Relaxed structures from a DFT study of one HF molecule in fluorosilicate glass (SiOF) with 7% F (modelled as Si36F8O68)

They can include metastable forms, forms that only their symmetry keeps from distorting, and reference structures, such as a clean host or a free molecule. Many lattices were held, and may come from another functional. Learned potentials proposed many of the starting structures, and made any amorphous part.

A cell of the film with one added HF (9 F, 1 H, 68 O and 36 Si atoms), relaxed in r2SCAN+rVV10:
114
Lattice="11.9523 0.2526 0.0195 0.2552 12.1574 0.1109 0.0205 0.1107 12.0461" pbc="T T T"
O 4.302 2.667 0.078
Si 3.609 1.221 0.156
O 8.877 10.159 0.193
F 4.477 7.049 0.396
O 1.047 8.792 0.635
O 7.898 6.3 0.929
Si 7.438 10.059 0.935
O 9.407 1.002 0.98
O 10.54 8.263 1.099
O 3.859 10.407 1.083
O 3.423 0.758 1.705
O 7.416 8.699 1.793
Si 11.902 8.807 1.814
O 7.21 11.274 1.976
Si 7.595 7.17 2.254
Si 3.397 11.393 2.295
Si 9.794 1.058 2.541
O 11.492 10.223 2.492
O 11.348 0.673 2.743
O 1.85 11.172 2.672
O 0.604 7.584 2.898
O 6.213 6.696 2.954
O 9.523 2.528 3.145
Si 0.341 11.171 3.209
F 3.473 4.401 3.319
O 8.785 7.048 3.34
Si 7.678 11.525 3.5
O 9.153 12.162 3.498
O 4.242 11.068 3.625
F 6.395 0.375 4.037
O 4.441 8.477 3.978
O 11.089 6.233 4.344
Si 5.476 7.261 4.277
Si 0.241 7.146 4.408
O 7.7 10.162 4.359
O 9.029 4.693 4.474
Si 9.489 6.22 4.526
Si 9.111 3.1 4.591
Si 4.238 9.905 4.732
Si 4.046 4.575 4.777
O 12.184 11.192 4.825
O 7.644 2.58 5.03
O 5.144 3.428 5.016
O 4.691 6.039 4.956
O 1.522 6.584 5.203
O 11.562 8.651 5.227
O 6.61 7.891 5.27
Si 6.908 9.458 5.59
O 2.877 9.885 5.584
O 10.161 2.621 5.715
O 5.467 10.176 5.754
Si 6.472 3.253 5.894
O 2.853 4.436 5.851
Si 11.689 10.107 5.913
O 9.157 6.888 5.961
F 6.997 4.705 6.319
Si 1.859 5.566 6.415
O 10.242 10.512 6.506
O 0.041 0.971 6.894
O 7.757 9.633 6.93
O 0.538 4.878 7.014
Si 10.621 2.057 7.148
O 0.804 9.79 7.117
Si 2.383 10.167 7.095
O 6.179 2.426 7.229
O 2.529 11.743 7.45
F 2.543 6.408 7.563
Si 9.273 6.963 7.557
Si 9.209 9.885 7.584
F 2.248 2.139 7.662
Si 1.371 0.831 7.801
O 9.487 1.133 7.824
H 6.281 5.865 8.008
O 10.933 3.3 8.144
F 7.808 6.723 8.144
O 9.749 8.425 8.05
O 3.257 9.289 8.123
Si 11.464 4.813 8.231
O 10.232 5.837 8.151
F 5.469 5.506 8.321
Si 6.566 2.33 8.783
O 9.031 10.901 8.816
Si 8.706 0.33 9.003
O 7.161 0.837 9.053
O 7.77 3.374 9.17
O 0.883 0.69 9.318
F 0.229 4.743 9.602
O 5.283 2.714 9.695
Si 3.267 8.92 9.697
O 3.991 7.503 9.953
O 1.708 8.931 10.152
O 9.401 0.565 10.435
O 4.052 10.073 10.512
O 8.573 5.432 10.633
Si 8.133 3.889 10.675
O 6.479 7.029 10.826
Si 0.875 0.603 10.922
O 4.627 5.08 10.909
O 11.132 9.632 10.923
Si 4.906 6.667 10.984
Si 5.232 3.593 11.072
O 8.98 7.953 11.06
O 9.361 3.06 11.284
Si 0.762 9.614 11.257
O 4.556 0.222 11.447
Si 7.972 6.726 11.379
O 1.081 11.191 11.422
O 2.173 1.34 11.505
O 11.539 1.614 11.533
Si 9.931 1.581 11.567
O 6.783 3.714 11.576
Si 9.895 9.058 11.81
Si 4.754 10.77 11.774
O 6.255 10.189 11.911

A cell of the film with one added HF (9 F, 1 H, 68 O and 36 Si atoms), relaxed in r2SCAN+rVV10:
114
Lattice="11.9523 0.2526 0.0195 0.2552 12.1574 0.1109 0.0205 0.1107 12.0461" pbc="T T T"
O 4.273 2.728 0.07
Si 3.603 1.262 0.183
O 8.888 10.166 0.179
F 4.419 6.943 0.392
O 1.064 8.8 0.648
O 7.916 6.283 0.929
Si 7.453 10.068 0.932
O 9.393 1.037 1.014
O 10.554 8.279 1.108
O 3.855 10.452 1.066
H 6.893 3.627 1.315
O 3.458 0.792 1.733
O 7.431 8.687 1.752
Si 11.915 8.816 1.826
O 7.238 11.268 1.992
Si 7.592 7.164 2.248
F 6.898 3.601 2.261
Si 3.415 11.419 2.304
O 11.52 10.236 2.501
Si 9.797 1.074 2.574
O 11.356 0.684 2.735
O 1.869 11.21 2.691
O 6.187 6.724 2.915
O 0.597 7.58 2.91
O 9.555 2.532 3.206
F 3.582 4.329 3.154
Si 0.355 11.192 3.218
O 8.765 7.043 3.349
Si 7.698 11.508 3.521
O 9.169 12.158 3.522
O 4.27 11.049 3.613
O 4.404 8.451 3.998
F 6.412 0.344 4.071
Si 5.452 7.236 4.259
O 11.065 6.252 4.371
Si 0.219 7.164 4.424
O 7.712 10.128 4.358
O 9.006 4.705 4.532
Si 9.095 3.114 4.632
Si 4.048 4.507 4.649
Si 9.461 6.233 4.555
Si 4.241 9.894 4.732
O 12.182 11.221 4.834
O 4.673 5.977 4.88
O 5.108 3.354 5.003
O 7.641 2.574 5.079
O 1.499 6.619 5.232
O 11.545 8.684 5.219
O 6.586 7.863 5.257
O 2.77 4.37 5.627
Si 6.912 9.422 5.586
O 2.878 9.92 5.581
O 5.475 10.153 5.75
O 10.144 2.647 5.77
Si 6.429 3.224 5.899
Si 11.681 10.132 5.917
O 9.123 6.92 5.978
Si 1.873 5.499 6.335
F 6.858 4.684 6.377
O 10.237 10.532 6.52
O 11.974 1.219 6.949
O 7.76 9.61 6.926
O 0.568 4.837 6.995
O 0.804 9.806 7.115
Si 2.381 10.189 7.091
Si 10.613 2.069 7.19
O 6.14 2.376 7.231
F 2.697 6.221 7.478
O 2.527 11.761 7.463
F 2.235 2.162 7.631
Si 9.253 6.964 7.578
Si 9.209 9.876 7.588
Si 1.37 0.85 7.811
O 9.483 1.145 7.877
O 10.258 5.841 8.116
O 9.765 8.426 8.056
O 3.256 9.305 8.116
O 10.952 3.304 8.191
Si 11.487 4.821 8.219
F 7.825 6.715 8.208
Si 6.554 2.288 8.775
O 9.026 10.889 8.825
Si 8.703 0.311 9.031
O 7.152 0.809 9.074
O 7.732 3.359 9.175
O 0.925 0.73 9.343
F 0.262 4.791 9.581
O 5.276 2.689 9.691
Si 3.291 8.96 9.694
O 4.031 7.543 9.941
O 1.741 8.951 10.172
O 9.375 0.547 10.475
O 4.079 10.121 10.496
O 8.541 5.428 10.628
Si 8.127 3.884 10.661
O 4.707 5.098 10.745
Si 0.877 0.622 10.944
O 6.487 7.083 10.872
O 11.155 9.638 10.929
Si 5.219 3.596 11.039
Si 4.923 6.688 10.972
O 9.015 7.944 11.065
O 9.342 3.054 11.284
Si 0.782 9.626 11.272
Si 7.987 6.738 11.385
O 1.091 11.206 11.431
O 4.555 0.28 11.452
O 11.522 1.615 11.538
O 2.155 1.367 11.564
Si 9.916 1.577 11.59
O 6.773 3.697 11.6
Si 9.914 9.065 11.813
Si 4.765 10.823 11.768
O 6.264 10.241 11.913

A cell of the film with one added HF (9 F, 1 H, 68 O and 36 Si atoms), relaxed in r2SCAN+rVV10:
114
Lattice="11.9523 0.2526 0.0195 0.2552 12.1574 0.1109 0.0205 0.1107 12.0461" pbc="T T T"
Si 3.591 1.243 0.141
O 8.891 10.146 0.192
F 4.372 6.883 0.386
O 1.058 8.763 0.653
Si 7.451 10.065 0.937
O 9.415 1.037 1
O 7.924 6.28 0.955
H 6.879 2.849 1.132
O 10.547 8.249 1.113
O 3.863 10.441 1.062
O 3.41 0.787 1.691
O 7.41 8.689 1.769
Si 11.908 8.788 1.832
F 6.897 2.43 1.982
O 7.23 11.275 1.981
Si 7.604 7.173 2.267
Si 3.397 11.415 2.284
O 11.507 10.209 2.501
Si 9.796 1.089 2.563
O 11.346 0.665 2.733
O 1.854 11.183 2.665
O 6.213 6.698 2.949
O 0.592 7.556 2.918
O 9.606 2.556 3.199
F 3.521 4.402 3.236
Si 0.344 11.172 3.206
O 8.786 7.076 3.362
Si 7.676 11.548 3.508
O 9.142 12.205 3.519
O 4.246 11.071 3.605
O 4.435 8.474 3.972
F 6.372 0.357 4.066
Si 5.471 7.258 4.274
O 11.067 6.233 4.394
Si 0.224 7.143 4.435
O 7.712 10.169 4.353
O 8.98 4.717 4.486
Si 9.11 3.128 4.616
Si 9.462 6.237 4.56
Si 4.05 4.555 4.713
Si 4.243 9.91 4.716
O 12.188 11.202 4.824
O 4.682 6.023 4.931
O 7.651 2.579 5.035
O 5.129 3.398 4.985
O 1.508 6.596 5.237
O 11.554 8.664 5.23
O 6.604 7.898 5.258
Si 6.916 9.463 5.58
O 2.883 9.896 5.572
O 2.821 4.399 5.749
O 5.472 10.181 5.738
O 10.14 2.698 5.784
Si 6.451 3.227 5.875
Si 11.689 10.12 5.914
O 9.117 6.895 5.993
F 6.895 4.675 6.379
Si 1.873 5.527 6.393
O 10.244 10.522 6.512
O 0.053 1.022 6.895
O 7.759 9.642 6.924
O 0.566 4.856 7.037
O 0.811 9.806 7.112
Si 2.388 10.187 7.079
Si 10.629 2.092 7.187
O 6.16 2.359 7.193
O 2.534 11.767 7.42
F 2.647 6.306 7.533
Si 9.24 6.958 7.592
Si 9.213 9.879 7.582
Si 1.37 0.834 7.813
F 2.254 2.145 7.759
O 9.515 1.141 7.864
O 10.243 5.842 8.148
O 9.751 8.424 8.054
O 3.258 9.314 8.118
O 10.955 3.31 8.213
F 7.808 6.718 8.218
Si 11.478 4.83 8.254
Si 6.562 2.279 8.741
O 9.049 10.89 8.822
Si 8.724 0.312 9.016
O 7.171 0.806 9.045
O 7.731 3.358 9.152
O 0.859 0.612 9.315
O 5.267 2.671 9.639
F 0.243 4.8 9.622
Si 3.289 8.955 9.692
O 4.031 7.538 9.937
O 1.741 8.944 10.175
O 9.383 0.545 10.465
O 4.079 10.112 10.497
Si 8.114 3.863 10.649
O 8.501 5.413 10.642
O 4.726 5.083 10.701
Si 0.86 0.579 10.921
O 6.471 7.085 10.911
O 11.151 9.606 10.933
Si 5.206 3.57 10.993
Si 4.912 6.671 10.968
O 9.004 7.925 11.074
O 9.342 3.05 11.267
Si 0.776 9.599 11.282
O 4.574 0.266 11.445
Si 7.972 6.726 11.408
O 2.164 1.328 11.477
O 11.533 1.617 11.516
O 1.069 11.18 11.468
Si 9.926 1.577 11.576
O 6.756 3.626 11.573
Si 9.909 9.041 11.821
Si 4.775 10.811 11.764
O 6.271 10.223 11.907
O 4.259 2.828 12.06

A cell of the film with one added HF (9 F, 1 H, 68 O and 36 Si atoms), relaxed in r2SCAN+rVV10:
114
Lattice="11.9523 0.2526 0.0195 0.2552 12.1574 0.1109 0.0205 0.1107 12.0461" pbc="T T T"
Si 3.574 1.249 0.133
O 8.883 10.136 0.192
F 4.342 6.739 0.386
O 1.055 8.777 0.645
Si 7.446 10.055 0.939
O 9.386 0.964 1.006
O 7.909 6.267 0.982
O 10.548 8.258 1.127
O 3.86 10.452 1.072
O 3.415 0.802 1.689
O 7.392 8.679 1.769
Si 11.913 8.809 1.832
O 7.244 11.26 1.995
Si 7.579 7.166 2.285
Si 3.404 11.433 2.293
O 11.515 10.235 2.493
Si 9.794 1.05 2.56
O 11.355 0.684 2.743
O 1.862 11.202 2.682
O 0.611 7.591 2.923
O 6.186 6.706 2.974
O 9.521 2.525 3.143
Si 0.351 11.187 3.216
F 3.513 4.394 3.31
O 8.756 7.073 3.385
Si 7.703 11.502 3.524
O 9.174 12.151 3.535
O 4.26 11.1 3.612
O 4.436 8.505 3.986
F 6.411 0.338 4.062
Si 5.449 7.271 4.3
O 11.064 6.26 4.363
Si 0.21 7.176 4.43
O 7.724 10.128 4.366
O 9.033 4.695 4.46
Si 9.075 3.103 4.578
Si 9.464 6.226 4.558
Si 4.253 9.942 4.729
Si 4.014 4.587 4.796
O 12.182 11.215 4.832
O 7.587 2.608 4.955
O 4.639 6.061 4.967
O 5.098 3.445 5.092
O 11.511 8.691 5.212
O 1.477 6.643 5.266
O 6.587 7.892 5.292
Si 6.915 9.452 5.604
O 2.895 9.945 5.585
O 10.087 2.599 5.731
O 5.487 10.204 5.747
O 2.757 4.442 5.796
Si 6.463 3.256 5.906
Si 11.678 10.131 5.919
O 9.118 6.854 6.003
F 7.022 4.673 6.365
Si 1.784 5.553 6.419
O 10.244 10.535 6.539
O 11.971 1.239 6.903
O 7.762 9.636 6.943
O 0.449 4.853 6.977
O 0.812 9.789 7.104
Si 2.384 10.192 7.095
Si 10.581 2.041 7.152
O 6.248 2.333 7.199
O 2.505 11.763 7.48
F 2.45 6.327 7.63
Si 9.212 6.943 7.603
Si 9.218 9.864 7.6
F 2.199 2.157 7.732
Si 1.327 0.841 7.821
O 9.479 1.089 7.844
F 4.834 4.931 7.838
O 9.76 8.404 8.045
O 3.26 9.307 8.121
O 10.881 3.28 8.157
Si 11.409 4.795 8.227
O 10.177 5.814 8.198
F 7.771 6.756 8.222
H 4.491 4.992 8.713
Si 6.586 2.257 8.76
O 9.048 10.853 8.857
Si 8.717 0.281 9.029
O 7.167 0.774 9.081
O 7.754 3.327 9.186
O 0.799 0.672 9.324
O 5.276 2.628 9.647
F 0.229 4.72 9.573
Si 3.283 8.95 9.696
O 4.025 7.532 9.953
O 1.731 8.935 10.167
O 9.408 0.534 10.458
O 4.069 10.104 10.509
O 4.671 5.049 10.573
Si 8.098 3.857 10.686
O 8.53 5.399 10.665
Si 0.828 0.588 10.928
O 6.456 7.024 10.931
O 11.138 9.582 10.927
Si 5.208 3.551 10.984
Si 4.896 6.627 10.958
O 8.984 7.91 11.097
O 9.308 3.025 11.325
Si 0.761 9.595 11.267
O 4.558 0.269 11.441
Si 7.968 6.696 11.432
O 1.044 11.178 11.434
O 2.143 1.318 11.482
Si 9.907 1.556 11.597
O 11.515 1.613 11.569
O 6.721 3.698 11.564
Si 9.9 9.027 11.827
Si 4.765 10.816 11.769
O 6.262 10.231 11.915
O 4.229 2.839 12.044

A cell of the film with one added HF (9 F, 1 H, 68 O and 36 Si atoms), relaxed in r2SCAN+rVV10:
114
Lattice="11.9523 0.2526 0.0195 0.2552 12.1574 0.1109 0.0205 0.1107 12.0461" pbc="T T T"
O 4.298 2.711 0.037
Si 3.629 1.247 0.167
O 8.892 10.158 0.153
F 4.46 6.845 0.4
O 1.068 8.878 0.624
O 7.946 6.273 0.917
Si 7.464 10.057 0.916
O 9.476 1.009 0.993
O 10.576 8.303 1.089
O 3.876 10.448 1.086
O 3.504 0.796 1.725
O 7.44 8.681 1.747
Si 11.932 8.856 1.807
O 7.257 11.265 1.97
Si 7.622 7.158 2.23
Si 3.434 11.434 2.309
O 11.529 10.267 2.5
Si 9.824 1.082 2.562
O 1.881 11.24 2.675
O 11.377 0.714 2.799
O 6.231 6.688 2.915
O 0.626 7.606 2.874
O 9.517 2.551 3.152
Si 0.378 11.207 3.233
O 8.802 7.04 3.32
F 3.384 4.382 3.384
Si 7.717 11.517 3.496
O 9.182 12.174 3.502
O 4.268 11.075 3.634
O 4.476 8.477 3.943
F 6.423 0.356 4.031
Si 5.501 7.252 4.244
O 11.096 6.24 4.318
O 7.744 10.148 4.345
Si 0.25 7.152 4.381
O 9.037 4.706 4.523
Si 9.498 6.234 4.527
Si 9.095 3.112 4.603
Si 4.275 9.892 4.721
Si 4.016 4.584 4.815
O 0.284 10.939 4.824
O 4.711 6.032 4.917
O 7.608 2.62 5.001
O 5.089 3.409 5.049
O 1.522 6.591 5.187
O 6.64 7.88 5.231
O 11.558 8.659 5.185
Si 6.949 9.439 5.573
O 2.918 9.848 5.578
O 10.123 2.583 5.727
O 5.507 10.159 5.739
Si 6.435 3.239 5.901
O 2.871 4.514 5.943
O 9.152 6.931 5.94
Si 11.719 10.091 5.909
F 6.888 4.683 6.406
Si 1.863 5.65 6.465
O 10.282 10.504 6.52
O 11.968 1.159 6.913
O 7.795 9.622 6.913
O 0.543 5.007 7.104
O 0.841 9.719 7.103
Si 2.41 10.13 7.084
Si 10.627 2.038 7.153
O 6.199 2.342 7.208
F 2.28 2.099 7.353
O 2.523 11.703 7.436
F 2.56 6.601 7.521
Si 9.215 6.951 7.546
Si 9.245 9.855 7.582
Si 1.406 0.842 7.717
O 9.5 1.132 7.868
O 9.772 8.392 8.046
O 11.002 3.291 8.11
O 10.13 5.763 8.093
F 7.758 6.768 8.133
O 3.305 9.29 8.128
Si 11.427 4.836 8.249
Si 6.599 2.26 8.757
O 9.07 10.865 8.823
Si 8.732 0.287 9.021
F 2.717 4.249 8.987
O 7.18 0.776 9.061
O 7.779 3.33 9.151
O 1.042 0.86 9.276
H 3.295 4.749 9.539
O 5.314 2.656 9.664
F 12 5.048 9.701
Si 3.297 8.925 9.697
O 4.039 7.507 9.956
O 1.74 8.894 10.15
O 9.401 0.526 10.464
O 4.066 10.076 10.528
Si 8.148 3.875 10.643
O 8.592 5.415 10.601
O 4.667 5.059 10.669
Si 0.919 0.65 10.861
O 6.508 7.017 10.854
O 11.155 9.632 10.89
Si 5.259 3.563 11.01
Si 4.946 6.646 10.964
O 9.022 7.935 11.054
Si 0.783 9.634 11.213
O 9.354 3.036 11.276
O 1.102 11.216 11.266
O 4.567 0.253 11.436
Si 8.019 6.707 11.37
O 11.556 1.624 11.46
O 6.784 3.739 11.544
O 2.173 1.343 11.578
Si 9.954 1.569 11.56
Si 9.923 9.063 11.788
Si 4.769 10.801 11.775
O 6.268 10.214 11.907
